Relaxed crystal structures

SrMnZr2O6 (R3), relaxed in r2SCAN+U:
{"group": "R3", "cell": {"a": 5.626, "c": 14.451}, "sites": [["Mn", "3a", 0, 0, 0], ["Sr", "3a", 0, 0, 0.4742], ["Zr", "3a", 0, 0, 0.2169], ["Zr", "3a", 0, 0, 0.7115], ["O", "9b", 0.3792, 0.0061, 0.9547], ["O", "9b", 0.9833, 0.5635, 0.4506]]}

Mn2Zr5O12 (P-1), relaxed in r2SCAN+U:
{"group": "P-1", "cell": {"a": 6.106, "b": 6.277, "c": 6.258, "alpha": 100.31, "beta": 98.56, "gamma": 98.62}, "sites": [["Zr", "1a", 0, 0, 0], ["Mn", "2i", 0.1352, 0.3139, 0.5947], ["Zr", "2i", 0.6079, 0.1471, 0.3258], ["Zr", "2i", 0.297, 0.6065, 0.1331], ["O", "2i", 0.3224, 0.9423, 0.0999], ["O", "2i", 0.0749, 0.3221, 0.9422], ["O", "2i", 0.9284, 0.1035, 0.3112], ["O", "2i", 0.4542, 0.6009, 0.8373], ["O", "2i", 0.8036, 0.4208, 0.5781], ["O", "2i", 0.5718, 0.8231, 0.4098]]}

MnZr2O5 (Cmcm), relaxed in r2SCAN+U:
{"group": "Cmcm", "cell": {"a": 3.982, "b": 10.506, "c": 10.703}, "sites": [["Mn", "4c", 0, 0.1837, 0.25], ["Zr", "8f", 0, 0.1364, 0.568], ["O", "4c", 0, 0.7816, 0.25], ["O", "8f", 0, 0.0474, 0.1106], ["O", "8f", 0, 0.3066, 0.0625]]}

Mn2ZrO4 (P4122), relaxed in r2SCAN+U:
{"group": "P4_122", "cell": {"a": 6.341, "c": 8.895}, "sites": [["Mn", "4c", 0.2548, 0.2548, 0.375], ["Mn", "4a", 0, 0.2335, 0], ["Zr", "4b", 0.5, 0.2325, 0], ["O", "8d", 0.9841, 0.7404, 0.2539], ["O", "8d", 0.5217, 0.2614, 0.2358]]}

Mn2Zr3O8 (P4332), relaxed in r2SCAN+U:
{"group": "P4_332", "cell": {"a": 8.908}, "sites": [["Mn", "8c", -0.0167, -0.0167, -0.0167], ["Zr", "12d", 0.125, 0.3524, 0.8976], ["O", "8c", 0.4014, 0.4014, 0.4014], ["O", "24e", 0.121, 0.1402, 0.3921]]}

MnZrO3 (Ibca), relaxed in r2SCAN+U:
{"group": "Ibca", "cell": {"a": 10.003, "b": 10.004, "c": 10.053}, "sites": [["Zr", "8b", 0.25, 0.25, 0.25], ["Mn", "8c", 0.4689, 0, 0.25], ["Zr", "8d", 0.25, 0.4623, 0], ["Mn", "8e", 0, 0.25, 0.4669], ["O", "16f", 0.3835, 0.1604, 0.3834], ["O", "16f", 0.3763, 0.3912, 0.1525], ["O", "16f", 0.1664, 0.385, 0.388]]}

MnZrO3 (Pnma), relaxed in r2SCAN+U:
{"group": "Pnma", "cell": {"a": 5.574, "b": 7.923, "c": 5.406}, "sites": [["Mn", "4c", 0.0405, 0.25, 0.9971], ["Zr", "4b", 0, 0, 0.5], ["O", "4c", 0.4296, 0.25, 0.1255], ["O", "8d", 0.3199, 0.0674, 0.6752]]}
